Relaxed point defects in MgGa2SiN4 (I-42m)

Each is one defect in a periodic cell, named by the atoms that it adds and removes. Nearby atoms may have rearranged, and its site needn't be the most stable one. Unless it was free, the lattice is the bulk crystal's, which may come from another functional.

One Mg vacancy (Ga20Mg9N40Si10, atomic moments summing to 1.4 μB), loosely relaxed in r2SCAN:
79
Lattice="-4.538 0 8.5054 -9.076 4.538 0 -6.807 -6.807 -4.2527" pbc="T T T"
N -8.1 -5.507 -3.228
N -10.097 -3.518 -3.239
Ga -6.822 -4.59 -2.164
Ga -13.669 -2.287 -2.166
Ga -11.346 -4.537 -2.132
Ga -9.078 -2.282 -2.126
Ga -11.329 -0.016 -2.119
N -10.336 -5.81 -1.033
N -12.354 -3.267 -1.034
N -7.803 -3.279 -1.03
N -14.883 -1.27 -1.023
N -10.334 -1.265 -1.015
N -5.803 -1.262 -1.016
N -12.341 1.271 -1.033
N -7.804 1.254 -1.022
Mg -9.075 -4.544 -0.016
Si -15.884 -2.276 -0.006
Si -11.356 -2.27 -0.01
Si -6.811 -2.277 -0.005
Mg -13.627 -0.014 -0.008
Mg -9.067 -0.003 0.009
Mg -4.528 -0.003 0.007
Si -6.81 2.269 0.01
Si -11.375 2.227 0.065
N -14.88 -3.276 1.024
N -10.344 -3.272 1.018
N -5.797 -3.274 1.023
N -16.889 -1.268 1.027
N -12.351 -1.26 1.022
N -7.805 -1.269 1.027
N -3.269 -1.268 1.037
N -5.785 1.248 1.014
N -10.339 1.252 1.041
N -7.784 3.235 1.03
Ga -11.392 -4.519 2.116
Ga -18.144 -2.312 2.124
Ga -13.621 -2.265 2.122
Ga -9.085 -2.258 2.112
Ga -4.541 -2.267 2.138
Ga -15.874 -0.008 2.116
Ga -11.345 -0.013 2.141
Ga -6.803 0.01 2.123
Ga -2.215 0.017 2.086
Ga -9.06 2.311 2.092
N -9.965 -5.414 3.116
N -17.146 -3.542 3.231
N -12.619 -3.523 3.228
N -8.078 -3.539 3.218
N -14.621 -1.001 3.231
N -10.08 -1.014 3.238
N -5.543 -1.005 3.233
N -12.61 1.001 3.235
N -8.075 1 3.223
N -10.078 3.533 3.227
Si -9.073 0.006 4.247
Si -4.529 0.004 4.242
Mg -11.334 2.271 4.237
Mg -6.813 2.276 4.227
Si -13.612 -4.538 4.26
Si -9.043 -4.499 4.311
Mg -15.892 -2.268 4.253
Mg -11.351 -2.274 4.262
Mg -6.801 -2.26 4.258
Si -13.611 -0.004 4.256
N -10.08 -3.529 5.292
N -17.15 -1.002 5.289
N -12.611 -1.007 5.281
N -8.075 -1.007 5.28
N -14.621 1.002 5.279
N -10.08 1.003 5.275
N -5.541 1.004 5.274
N -12.611 3.532 5.278
Ga -9.092 -2.252 6.388
Ga -11.341 0 6.378
Ga -6.811 0.041 6.375
Ga -13.568 2.256 6.378
Ga -9.075 2.266 6.379
N -5.92 -1.395 7.374
N -7.813 1.266 7.481

One Mg vacancy (Ga20Mg9N40Si10, charge +2, atomic moments summing to 1.4 μB), loosely relaxed in r2SCAN:
79
Lattice="-4.538 0 8.5054 -9.076 4.538 0 -6.807 -6.807 -4.2527" pbc="T T T"
N -8.106 -5.446 -3.186
N -10.114 -3.521 -3.246
Ga -11.384 -4.511 -2.167
Ga -6.793 -4.519 -2.139
Ga -9.082 -2.277 -2.134
Ga -11.271 0.032 -2.108
Ga -13.489 -2.026 -1.954
N -10.37 -5.777 -1.071
N -12.371 -3.257 -1.037
N -7.804 -3.26 -1.031
N -10.344 -1.277 -1.023
N -5.757 -1.273 -1.007
N -14.882 -1.235 -0.995
N -12.178 1.374 -1.014
N -9.625 2.96 -0.436
Si -6.922 2.191 -0.186
Mg -13.634 -4.489 -0.02
Mg -9.087 -4.524 -0.029
Si -15.903 -2.261 0.023
Si -11.34 -2.261 0.019
Si -6.797 -2.268 -0.005
Mg -9.073 -0.032 0.002
Mg -13.554 0.083 0.034
Mg -4.564 0.018 0.058
Si -11.229 2.201 0.192
N -8.522 2.96 0.438
N -14.907 -3.271 1.041
N -10.352 -3.281 1.021
N -5.789 -3.262 1.025
N -12.375 -1.281 1.024
N -7.808 -1.276 1.023
N -3.209 -1.252 1.033
N -16.911 -1.248 1.021
N -5.956 1.378 1.015
N -10.38 1.092 1.177
Ga -13.642 -2.263 2.135
Ga -9.074 -2.28 2.115
Ga -4.522 -2.266 2.129
Ga -18.211 -2.234 2.123
Ga -15.882 0.004 2.112
Ga -6.842 0.009 2.106
Ga -2.224 0.034 2.109
Ga -11.359 -4.526 2.153
Ga -11.39 -0.105 2.225
Ga -9.183 2.214 2.187
N -10.03 -5.437 3.2
N -17.236 -3.52 3.214
N -12.628 -3.529 3.214
N -8.065 -3.532 3.224
N -14.646 -1.003 3.23
N -5.545 -0.976 3.183
N -12.627 0.996 3.247
N -8.066 1.022 3.232
N -10.081 3.551 3.24
N -10.06 -1.063 3.277
Si -13.621 -4.504 4.247
Mg -15.921 -2.27 4.226
Mg -6.783 -2.256 4.219
Si -13.625 -0.016 4.247
Si -9.071 -0.004 4.238
Si -4.542 0.012 4.21
Mg -11.352 2.265 4.245
Si -9.06 -4.492 4.287
Mg -11.336 -2.323 4.274
N -12.623 -1.053 5.233
N -12.622 3.555 5.243
N -10.024 -3.51 5.341
N -17.121 -0.97 5.291
N -8.023 -0.991 5.281
N -14.615 1.029 5.265
N -10.068 0.991 5.252
N -5.536 1.026 5.267
Ga -6.934 0.237 6.236
Ga -11.295 -0.112 6.294
Ga -13.506 2.215 6.315
Ga -9.008 -2.241 6.426
Ga -9.139 2.288 6.365
N -12.309 1.091 7.33
N -7.851 1.285 7.507

One Mg vacancy (Ga20Mg9N40Si10, charge +4), loosely relaxed in r2SCAN:
79
Lattice="-4.538 0 8.5054 -9.076 4.538 0 -6.807 -6.807 -4.2527" pbc="T T T"
N -7.755 -5.731 -3.384
N -9.947 -3.67 -3.215
Ga -6.734 -4.551 -2.083
Ga -11.345 -4.531 -2.145
Ga -9.034 -2.303 -2.12
Ga -13.616 -2.19 -2.089
Ga -11.293 -0.029 -2.109
N -10.322 -5.825 -1.099
N -12.351 -3.262 -1.069
N -12.301 1.315 -1.054
N -7.788 -3.31 -1.028
N -14.877 -1.267 -0.958
N -10.314 -1.3 -1.023
N -5.808 -1.246 -0.981
N -7.861 1.305 -1.022
Mg -13.625 -4.48 -0.057
Si -6.876 2.376 -0.072
Mg -9.077 -4.553 -0.022
Si -15.895 -2.268 0.043
Si -11.341 -2.293 -0.005
Si -6.814 -2.288 0.018
Mg -13.632 -0.02 0.038
Mg -9.078 -0.025 0.006
Mg -4.607 0.06 0.051
Si -11.578 2.062 0.255
N -8.021 3.644 0.833
N -14.88 -3.279 1.048
N -10.356 -3.334 1.026
N -12.334 -1.273 1.018
N -7.832 -1.291 1.035
N -3.297 -1.232 1.04
N -10.329 1.272 1.039
N -5.954 1.406 1.04
N -5.815 -3.292 1.052
N -16.937 -1.278 1.054
Ga -11.356 -4.568 2.138
Ga -18.17 -2.284 2.143
Ga -13.603 -2.281 2.128
Ga -9.104 -2.307 2.114
Ga -15.903 -0.047 2.144
Ga -6.872 0.023 2.105
Ga -2.194 -0.018 2.101
Ga -9.117 2.373 2.099
Ga -4.612 -2.287 2.18
Ga -11.364 -0.067 2.177
N -12.567 -3.551 3.213
N -8.173 -3.64 3.212
N -17.145 -3.5 3.226
N -14.615 -1.033 3.239
N -10.077 -1.022 3.231
N -5.585 -0.98 3.205
N -12.611 1.007 3.234
N -8.113 1.072 3.184
N -10.081 3.552 3.247
N -10.237 -5.723 3.492
Si -13.51 -4.601 4.188
Mg -6.868 -2.301 4.187
N -20.221 -2.138 4.225
Si -13.61 -0.033 4.236
Si -9.108 0.037 4.211
Si -4.539 0.001 4.188
Mg -11.31 2.265 4.218
Mg -15.827 -2.312 4.296
Mg -11.333 -2.284 4.28
Si -9.07 -4.553 4.373
N -8.074 -0.997 5.234
N -14.648 1.012 5.245
N -5.526 1.012 5.242
N -10.055 -3.518 5.338
N -17.103 -1.009 5.32
N -12.61 -1.002 5.288
N -10.086 1.008 5.292
N -12.617 3.557 5.255
Ga -13.427 2.128 6.149
Ga -6.959 0.214 6.151
Ga -9.093 -2.207 6.396
Ga -11.335 -0.021 6.382
Ga -9.094 2.288 6.375
N -7.794 1.225 7.494

One Mg vacancy (Ga20Mg9N40Si10, charge +1, atomic moments summing to 2.1 μB), relaxed in r2SCAN:
79
Lattice="-4.538 0 8.5054 -9.076 4.538 0 -6.807 -6.807 -4.2527" pbc="T T T"
N -8.155 -5.458 -3.164
N -10.07 -3.544 -3.222
Ga -11.346 -4.537 -2.118
Ga -6.781 -4.542 -2.126
Ga -9.065 -2.264 -2.123
Ga -13.622 -2.247 -2.126
Ga -11.323 -0.004 -2.123
N -10.338 -5.805 -1.033
N -12.352 -3.27 -1.032
N -7.806 -3.279 -1.031
N -14.882 -1.266 -1.022
N -10.334 -1.27 -1.022
N -5.804 -1.259 -1.019
N -12.336 1.278 -1.039
N -7.809 1.26 -1.035
Mg -9.074 -4.541 -0.002
Si -15.886 -2.274 -0.002
Si -11.346 -2.27 -0.003
Si -6.806 -2.273 -0.002
Mg -13.616 -0.001 -0.001
Mg -9.072 -0.002 0.001
Mg -4.536 -0.003 0.002
Si -11.365 2.247 0.043
Si -6.786 2.247 -0.046
N -14.877 -3.274 1.016
N -10.346 -3.28 1.021
N -5.802 -3.277 1.02
N -16.892 -1.272 1.024
N -12.347 -1.26 1.015
N -7.812 -1.272 1.02
N -3.278 -1.268 1.031
N -10.341 1.258 1.03
N -5.814 1.273 1.032
N -7.731 3.196 1.085
Ga -11.369 -4.545 2.12
Ga -18.158 -2.293 2.122
Ga -13.616 -2.259 2.11
Ga -9.085 -2.267 2.114
Ga -4.547 -2.276 2.134
Ga -15.879 -0.012 2.117
Ga -11.346 -0.012 2.134
Ga -6.818 -0.01 2.129
Ga -2.266 -0.025 2.124
Ga -9.098 2.273 2.122
N -9.999 -5.462 3.163
N -17.139 -3.537 3.219
N -12.611 -3.53 3.214
N -8.083 -3.549 3.214
N -14.62 -1.008 3.23
N -10.076 -1.011 3.229
N -5.544 -1.005 3.225
N -12.61 1 3.226
N -8.075 1.006 3.221
N -10.08 3.533 3.224
Si -13.638 -4.514 4.202
Mg -11.345 -2.272 4.248
Si -13.612 -0.002 4.248
Si -9.076 0.001 4.246
Si -4.538 -0.002 4.244
Mg -11.348 2.265 4.246
Mg -6.808 2.27 4.241
Si -9.053 -4.516 4.296
Mg -15.885 -2.266 4.251
Mg -6.804 -2.267 4.251
N -10.076 -3.527 5.286
N -17.141 -1.002 5.288
N -12.61 -1.009 5.27
N -8.068 -1.003 5.272
N -14.617 1.005 5.274
N -10.083 1.002 5.267
N -5.539 1.004 5.267
N -12.612 3.534 5.27
Ga -9.08 -2.247 6.381
Ga -11.343 -0.008 6.364
Ga -6.798 0.023 6.37
Ga -13.59 2.273 6.375
Ga -9.077 2.266 6.353
N -5.884 -1.347 7.412
N -7.818 1.262 7.47

One Mg vacancy (Ga20Mg9N40Si10, charge +3, atomic moments summing to 0.7 μB), loosely relaxed in r2SCAN:
79
Lattice="-4.538 0 8.5054 -9.076 4.538 0 -6.807 -6.807 -4.2527" pbc="T T T"
N -10.116 -3.518 -3.258
N -8.074 -5.504 -3.234
Ga -11.357 -4.506 -2.167
Ga -6.826 -4.547 -2.162
Ga -9.081 -2.292 -2.139
Ga -11.257 0.033 -2.091
Ga -13.441 -1.996 -1.899
N -10.374 -5.78 -1.062
N -12.353 -3.263 -1.032
N -7.798 -3.265 -1.036
N -10.338 -1.28 -1.017
N -5.762 -1.271 -0.998
N -14.878 -1.241 -1.003
N -12.191 1.372 -1.006
N -9.554 2.929 -0.387
Si -6.837 2.167 -0.213
Mg -13.627 -4.484 -0.041
Mg -9.08 -4.524 -0.044
Si -15.889 -2.264 0.019
Si -11.329 -2.268 0.025
Si -6.805 -2.275 -0.005
Mg -9.069 -0.06 0.008
Mg -4.557 0.013 0.057
Mg -13.581 0.078 0.055
Si -11.319 2.185 0.234
N -8.586 2.915 0.409
N -14.897 -3.276 1.032
N -10.344 -3.289 1.026
N -5.796 -3.257 1.034
N -12.379 -1.29 1.019
N -7.809 -1.28 1.031
N -16.899 -1.243 1.01
N -5.948 1.375 1.022
N -3.231 -1.241 1.062
N -10.389 1.102 1.164
Ga -11.382 -4.511 2.14
Ga -13.639 -2.276 2.142
Ga -9.078 -2.281 2.117
Ga -18.17 -2.246 2.079
Ga -15.877 0 2.112
Ga -6.844 0.001 2.107
Ga -2.216 0.067 2.101
Ga -4.549 -2.266 2.151
Ga -11.402 -0.118 2.218
Ga -9.226 2.197 2.248
N -9.967 -5.404 3.148
N -17.221 -3.507 3.201
N -12.626 -3.537 3.223
N -8.076 -3.549 3.223
N -14.644 -1.003 3.227
N -5.559 -0.977 3.199
N -12.629 0.994 3.246
N -8.072 1.014 3.232
N -10.088 3.559 3.245
N -10.072 -1.064 3.269
Mg -15.905 -2.269 4.238
Mg -6.795 -2.257 4.227
Si -13.624 -0.024 4.244
Si -9.089 -0.015 4.238
Si -4.551 0.018 4.206
Mg -11.357 2.268 4.234
Si -13.605 -4.529 4.27
Si -9.039 -4.476 4.327
Mg -11.344 -2.326 4.277
N -12.625 -1.048 5.241
N -10.077 0.994 5.249
N -12.619 3.563 5.242
N -10.034 -3.516 5.345
N -17.111 -0.972 5.305
N -8.041 -0.998 5.279
N -14.616 1.029 5.271
N -5.543 1.018 5.277
Ga -6.983 0.27 6.198
Ga -11.293 -0.123 6.297
Ga -13.466 2.2 6.26
Ga -9.029 -2.242 6.433
Ga -9.122 2.288 6.352
N -12.303 1.102 7.346
N -7.86 1.283 7.506

One Mg vacancy (Ga38Mg18N76Si19, charge -1, atomic moments summing to 0.7 μB), relaxed in r2SCAN:
151
Lattice="-2.269 11.345 -4.2527 9.076 0 8.5054 9.076 4.538 -8.5054" pbc="T T T"
Ga 6.802 13.653 -10.68
N 7.801 12.353 -9.542
Mg 9.078 9.071 -8.509
Si 6.809 11.351 -8.514
Mg 4.543 13.619 -8.519
Mg 9.071 13.624 -8.534
N 5.78 7.833 -7.489
N 10.352 7.822 -7.482
N 3.275 10.343 -7.483
N 7.813 10.345 -7.488
N 5.803 12.351 -7.485
N 10.336 12.357 -7.493
N 7.746 5.867 -7.448
Ga 6.845 4.533 -6.427
Ga 4.542 6.804 -6.382
Ga 9.08 6.771 -6.43
Ga 6.809 9.074 -6.386
Ga 11.344 9.079 -6.381
Ga 4.539 11.349 -6.379
Ga 9.078 11.349 -6.388
Ga 6.81 13.617 -6.386
Ga 11.347 13.618 -6.383
N 8.073 3.536 -5.281
N 5.542 5.531 -5.289
N 10.079 5.543 -5.282
N 3.538 8.072 -5.276
N 8.08 8.072 -5.291
N 12.612 8.076 -5.277
N 1.017 10.073 -5.276
N 5.545 10.084 -5.277
N 10.078 10.085 -5.278
N 3.537 12.612 -5.273
N 8.072 12.611 -5.279
N 12.584 12.592 -5.27
N 10.077 14.62 -5.277
Si 4.544 4.537 -4.257
Si 9.076 4.54 -4.265
Mg 2.282 6.796 -4.259
Mg 6.814 6.8 -4.281
Mg 11.339 6.804 -4.269
Si 0.015 9.066 -4.257
Si 4.544 9.077 -4.254
Si 9.072 9.074 -4.263
Si 13.614 9.077 -4.252
Mg 2.266 11.346 -4.251
Mg 6.81 11.345 -4.255
Si 9.075 13.615 -4.254
Mg 11.334 11.337 -4.244
Si 13.599 13.605 -4.246
N 5.547 3.532 -3.233
N 10.082 3.536 -3.235
N 3.542 5.543 -3.228
N 8.073 5.544 -3.232
N 12.605 5.547 -3.237
N 1.031 8.053 -3.234
N 5.552 8.069 -3.237
N 10.08 8.074 -3.237
N 14.617 8.074 -3.23
N -0.937 10.016 -3.193
N 3.541 10.081 -3.229
N 8.073 10.08 -3.23
N 12.608 10.077 -3.225
N 5.547 12.611 -3.23
N 10.075 12.61 -3.227
N 14.607 12.603 -3.229
N 12.595 14.609 -3.225
Ga 4.538 2.27 -2.126
Ga 2.271 4.536 -2.124
Ga 6.808 4.54 -2.132
Ga 11.345 4.539 -2.133
Ga 15.919 4.546 -2.08
Ga 0 6.813 -2.126
Ga 4.544 6.811 -2.127
Ga 9.074 6.81 -2.132
Ga 13.609 6.806 -2.131
Ga 2.271 9.08 -2.123
Ga 6.809 9.075 -2.125
Ga 11.338 9.075 -2.126
Ga 15.885 9.078 -2.128
Ga 4.542 11.347 -2.123
Ga 9.071 11.346 -2.12
Ga 13.615 11.347 -2.125
Ga 11.339 13.616 -2.118
N 1.329 1.328 -1.055
N 3.3 3.297 -1.015
N 7.814 3.275 -1.026
N 1.268 5.806 -1.022
N 5.811 5.81 -1.023
N 10.339 5.804 -1.027
N 14.866 5.814 -1.027
N 3.284 7.818 -1.017
N 7.816 7.814 -1.02
N 12.343 7.811 -1.025
N 16.877 7.821 -1.024
N 5.806 10.341 -1.022
N 10.338 10.34 -1.02
N 14.876 10.342 -1.024
N 1.267 10.354 -1.036
N 12.345 12.347 -1.02
N 7.81 12.351 -1.019
Si 2.283 2.281 0.003
Si 6.812 2.271 0
Mg 9.078 4.538 -0.003
Mg 13.619 4.538 -0.002
Mg 4.552 4.552 0.009
Si 2.273 6.812 -0.001
Si 6.811 6.814 0.008
Si 11.343 6.805 0
Si 15.871 6.817 -0.005
Mg 4.547 9.085 0.025
Mg 9.071 9.082 0.016
Mg 13.603 9.084 -0.009
Si 2.271 11.344 -0.001
Si 6.808 11.345 0.012
Si 11.339 11.348 0.008
N 3.287 1.276 1.025
N 5.81 3.275 1.026
N 10.34 3.273 1.023
N 3.276 5.81 1.025
N 7.817 5.799 1.023
N 12.347 5.799 1.022
N 5.816 7.814 1.038
N 10.344 7.81 1.025
N 7.812 10.343 1.029
N 3.274 10.353 1.033
N 10.34 12.341 1.038
Ga 2.234 0.008 2.078
Ga 4.542 2.268 2.129
Ga 9.078 2.269 2.13
Ga 6.812 4.538 2.131
Ga 11.346 4.532 2.13
Ga 4.541 6.816 2.131
Ga 9.077 6.806 2.129
Ga 11.348 9.079 2.127
Ga 6.814 9.117 2.177
Ga 9.04 11.343 2.175
N 5.549 1.008 3.234
N 8.073 3.534 3.234
N 12.6 3.527 3.242
N 5.544 5.543 3.232
N 10.082 5.537 3.231
N 8.082 8.064 3.23
N 5.475 10.018 3.196
Mg 6.815 2.266 4.267
Mg 11.336 2.262 4.283
Si 9.079 4.535 4.262
Mg 6.807 6.817 4.254
N 8.074 1.004 5.282
N 10.071 3.534 5.292
N 8.071 5.547 5.274
Ga 9.074 2.231 6.43

One Mg vacancy (Ga20Mg9N40Si10, charge +1, atomic moments summing to 2.1 μB), relaxed in HSE06:
79
Lattice="-4.538 0 8.5054 -9.076 4.538 0 -6.807 -6.807 -4.2527" pbc="T T T"
N -8.159 -5.455 -3.159
N -10.072 -3.546 -3.223
Ga -11.346 -4.539 -2.121
Ga -6.777 -4.54 -2.121
Ga -9.064 -2.269 -2.125
Ga -13.62 -2.242 -2.129
Ga -11.323 0 -2.119
N -10.341 -5.812 -1.039
N -12.349 -3.265 -1.039
N -7.801 -3.277 -1.031
N -14.88 -1.267 -1.026
N -10.336 -1.275 -1.028
N -5.804 -1.269 -1.023
N -12.331 1.282 -1.032
N -7.804 1.262 -1.04
Mg -9.076 -4.541 -0.004
Si -15.887 -2.267 -0.001
Si -11.346 -2.27 -0.004
Si -6.807 -2.272 0.003
Mg -13.613 0.001 0.002
Mg -9.072 -0.004 -0.002
Mg -4.537 -0.004 -0.001
Si -11.364 2.25 0.05
Si -6.783 2.247 -0.047
N -14.879 -3.271 1.014
N -10.349 -3.278 1.024
N -5.803 -3.276 1.026
N -16.894 -1.273 1.028
N -12.347 -1.265 1.02
N -7.813 -1.273 1.026
N -3.28 -1.269 1.038
N -10.342 1.258 1.033
N -5.814 1.273 1.029
N -7.732 3.194 1.086
Ga -11.371 -4.545 2.115
Ga -18.159 -2.296 2.12
Ga -13.62 -2.26 2.109
Ga -9.085 -2.271 2.117
Ga -4.55 -2.278 2.138
Ga -15.882 -0.011 2.117
Ga -11.348 -0.013 2.133
Ga -6.816 -0.007 2.125
Ga -2.265 -0.032 2.129
Ga -9.104 2.276 2.124
N -9.997 -5.459 3.161
N -8.084 -3.551 3.216
N -17.141 -3.541 3.21
N -12.614 -3.534 3.208
N -14.617 -1.005 3.225
N -10.075 -1.008 3.226
N -5.541 -0.997 3.224
N -12.615 0.993 3.224
N -8.08 1.004 3.213
N -10.078 3.536 3.227
Si -13.641 -4.51 4.201
Mg -15.886 -2.267 4.247
Mg -11.345 -2.274 4.247
Si -9.075 0.001 4.245
Si -4.537 0 4.249
Mg -11.348 2.26 4.244
Mg -6.81 2.272 4.234
Si -9.05 -4.514 4.301
Mg -6.803 -2.266 4.252
Si -13.615 -0.004 4.252
N -10.075 -3.529 5.292
N -17.139 -0.999 5.291
N -12.611 -1.009 5.274
N -8.068 -0.998 5.275
N -14.614 1.005 5.281
N -10.082 0.997 5.271
N -5.544 1.004 5.269
N -12.611 3.533 5.272
Ga -9.076 2.266 6.347
Ga -9.071 -2.25 6.381
Ga -11.341 -0.014 6.365
Ga -6.802 0.028 6.37
Ga -13.586 2.272 6.373
N -5.883 -1.346 7.41
N -7.817 1.268 7.466

One Mg vacancy (Ga20Mg9N40Si10, atomic moments summing to 1.4 μB), relaxed in HSE06:
79
Lattice="-4.538 0 8.5054 -9.076 4.538 0 -6.807 -6.807 -4.2527" pbc="T T T"
N -8.1 -5.513 -3.228
N -10.099 -3.516 -3.236
Ga -6.827 -4.592 -2.162
Ga -13.668 -2.288 -2.167
Ga -11.344 -4.538 -2.13
Ga -9.072 -2.284 -2.128
Ga -11.325 -0.013 -2.117
N -10.342 -5.818 -1.033
N -12.348 -3.26 -1.036
N -7.798 -3.274 -1.03
N -14.882 -1.269 -1.025
N -10.334 -1.27 -1.02
N -5.799 -1.271 -1.021
N -12.332 1.277 -1.034
N -7.795 1.257 -1.025
Mg -9.075 -4.546 -0.02
Si -15.884 -2.269 -0.007
Si -11.351 -2.271 -0.007
Si -6.809 -2.275 -0.001
Mg -13.624 -0.013 -0.011
Mg -9.067 -0.002 0.006
Mg -4.526 -0.003 0.004
Si -6.806 2.27 0.017
Si -11.381 2.23 0.07
N -14.882 -3.271 1.022
N -10.347 -3.277 1.024
N -5.798 -3.274 1.026
N -16.891 -1.272 1.031
N -12.35 -1.264 1.024
N -7.81 -1.275 1.032
N -3.275 -1.271 1.045
N -5.785 1.244 1.019
N -10.341 1.256 1.041
N -7.783 3.241 1.026
Ga -11.392 -4.521 2.117
Ga -18.139 -2.314 2.122
Ga -13.622 -2.268 2.122
Ga -9.087 -2.264 2.116
Ga -4.546 -2.27 2.141
Ga -15.877 -0.009 2.113
Ga -11.347 -0.012 2.136
Ga -6.807 0.006 2.122
Ga -2.216 0.017 2.088
Ga -9.062 2.323 2.087
N -9.955 -5.412 3.121
N -17.147 -3.549 3.223
N -12.621 -3.528 3.225
N -8.081 -3.546 3.216
N -14.619 -0.999 3.226
N -10.08 -1.01 3.232
N -5.54 -1 3.234
N -12.614 0.995 3.23
N -8.084 1 3.213
N -10.079 3.537 3.23
Mg -15.894 -2.269 4.249
Si -9.075 0.007 4.245
Si -4.532 0.005 4.249
Mg -11.337 2.27 4.234
Mg -6.816 2.278 4.22
Si -13.611 -4.538 4.269
Si -9.036 -4.494 4.321
Mg -11.351 -2.276 4.261
Mg -6.802 -2.261 4.256
Si -13.615 -0.004 4.255
N -10.079 -3.53 5.299
N -17.144 -1 5.295
N -12.612 -1.004 5.28
N -8.071 -0.999 5.28
N -14.617 1.004 5.282
N -10.083 0.999 5.275
N -5.545 1.004 5.28
N -12.613 3.532 5.286
Ga -9.081 -2.252 6.383
Ga -11.339 -0.007 6.378
Ga -6.822 0.051 6.375
Ga -13.565 2.251 6.379
Ga -9.075 2.267 6.371
N -5.926 -1.392 7.371
N -7.813 1.278 7.48

One Mg vacancy (Ga20Mg9N40Si10, charge -1, atomic moments summing to 0.7 μB), relaxed in HSE06:
79
Lattice="-4.538 0 8.5054 -9.076 4.538 0 -6.807 -6.807 -4.2527" pbc="T T T"
N -10.068 -3.545 -3.219
N -8.207 -5.413 -3.125
Ga -13.654 -2.28 -2.19
Ga -11.362 -4.553 -2.123
Ga -6.755 -4.534 -2.13
Ga -9.067 -2.261 -2.12
Ga -11.345 0.007 -2.13
N -10.333 -5.815 -1.036
N -12.339 -3.26 -1.04
N -7.808 -3.285 -1.032
N -14.887 -1.276 -1.034
N -10.335 -1.266 -1.03
N -5.806 -1.28 -1.036
N -12.372 1.242 -1.02
N -7.792 1.261 -1.025
Mg -9.078 -4.553 0.023
Si -15.895 -2.269 -0.003
Si -11.342 -2.272 -0.008
Si -6.804 -2.276 -0.004
Mg -13.621 -0.018 -0.004
Mg -9.072 0.01 -0.002
Mg -4.524 -0.017 -0.027
Si -11.342 2.269 -0.024
Si -6.801 2.266 0.019
N -14.88 -3.275 1.011
N -10.345 -3.267 1.022
N -5.808 -3.281 1.023
N -16.887 -1.282 1.039
N -12.348 -1.269 1.022
N -7.808 -1.273 1.016
N -3.284 -1.284 1.019
N -5.768 1.227 1.01
N -10.353 1.262 1.016
N -7.748 3.208 1.068
Ga -11.328 -4.581 2.144
Ga -13.619 -2.264 2.106
Ga -9.07 -2.277 2.125
Ga -4.546 -2.278 2.126
Ga -2.279 -0.059 2.124
Ga -15.896 -0.004 2.133
Ga -11.341 0.004 2.117
Ga -6.804 -0.001 2.12
Ga -9.067 2.306 2.064
Ga -18.205 -2.263 2.191
N -10.042 -5.478 3.195
N -17.14 -3.548 3.228
N -12.612 -3.53 3.203
N -8.041 -3.504 3.243
N -14.613 -1.007 3.228
N -10.079 -1.004 3.216
N -5.532 -1.003 3.226
N -12.614 0.993 3.224
N -8.084 0.994 3.208
N -10.082 3.529 3.222
Si -13.657 -4.495 4.176
Si -9.075 -4.536 4.232
Mg -11.339 -2.272 4.237
Si -9.073 0 4.241
Mg -6.812 2.27 4.217
Mg -15.9 -2.262 4.251
Mg -6.784 -2.255 4.287
Si -13.615 0.001 4.262
Si -4.531 -0.004 4.258
Mg -11.353 2.269 4.258
N -10.073 -3.526 5.27
N -17.147 -0.99 5.275
N -12.603 -1.012 5.273
N -8.078 -0.99 5.278
N -14.596 1.002 5.295
N -10.084 0.998 5.269
N -5.542 1.011 5.255
N -12.61 3.534 5.283
Ga -9.063 -2.269 6.37
Ga -11.345 0.002 6.379
Ga -6.758 -0.011 6.395
Ga -13.615 2.32 6.445
Ga -9.091 2.272 6.357
N -5.863 -1.301 7.446
N -7.812 1.27 7.451

One Mg vacancy (Ga20Mg9N40Si10, charge -2), relaxed in HSE06:
79
Lattice="-4.538 0 8.5054 -9.076 4.538 0 -6.807 -6.807 -4.2527" pbc="T T T"
N -8.143 -5.478 -3.186
N -10.117 -3.497 -3.244
Ga -6.818 -4.59 -2.186
Ga -13.659 -2.278 -2.189
Ga -11.343 -4.538 -2.13
Ga -9.08 -2.281 -2.129
Ga -11.35 0 -2.129
N -10.343 -5.818 -1.035
N -12.344 -3.258 -1.034
N -7.802 -3.273 -1.032
N -14.886 -1.276 -1.035
N -10.341 -1.266 -1.025
N -5.804 -1.274 -1.032
N -12.381 1.232 -1.018
N -7.792 1.259 -1.022
Mg -9.077 -4.555 -0.003
Si -15.889 -2.269 -0.007
Si -11.345 -2.274 -0.001
Si -6.811 -2.273 -0.008
Mg -13.637 -0.023 -0.008
Mg -9.074 0.005 -0.004
Mg -4.513 -0.016 -0.018
Si -11.348 2.261 -0.024
Si -6.796 2.263 0.021
N -14.879 -3.276 1.016
N -10.344 -3.269 1.026
N -5.805 -3.271 1.023
N -16.882 -1.276 1.032
N -12.352 -1.268 1.027
N -7.807 -1.264 1.021
N -3.274 -1.285 1.023
N -5.765 1.226 1.013
N -10.349 1.258 1.018
N -7.743 3.201 1.07
Ga -13.614 -2.278 2.123
Ga -9.071 -2.276 2.125
Ga -4.537 -2.267 2.124
Ga -15.896 0.006 2.125
Ga -11.341 0.001 2.118
Ga -6.801 0.003 2.124
Ga -2.224 0.005 2.069
Ga -9.071 2.316 2.068
Ga -11.339 -4.584 2.169
Ga -18.201 -2.261 2.176
N -10.01 -5.468 3.17
N -17.149 -3.551 3.217
N -12.621 -3.532 3.224
N -8.034 -3.494 3.245
N -14.613 -0.996 3.217
N -10.078 -1.001 3.224
N -5.534 -1.003 3.231
N -12.612 0.995 3.225
N -8.084 0.994 3.214
N -10.08 3.533 3.225
Si -9.075 -4.53 4.23
Mg -15.908 -2.255 4.233
Mg -11.344 -2.281 4.245
Mg -11.348 2.281 4.248
Mg -6.807 2.269 4.227
Si -13.619 -4.531 4.271
Mg -6.785 -2.246 4.297
Si -13.617 0.001 4.259
Si -9.071 0.002 4.252
Si -4.53 0.006 4.257
N -10.077 -3.532 5.271
N -17.149 -0.99 5.269
N -12.608 -1.01 5.273
N -8.08 -0.988 5.291
N -14.601 0.996 5.292
N -10.087 1.003 5.271
N -5.546 1.005 5.27
N -12.613 3.532 5.279
Ga -9.073 -2.279 6.37
Ga -11.346 0 6.377
Ga -6.759 0.001 6.431
Ga -13.614 2.313 6.438
Ga -9.075 2.267 6.374
N -5.873 -1.337 7.424
N -7.81 1.281 7.476
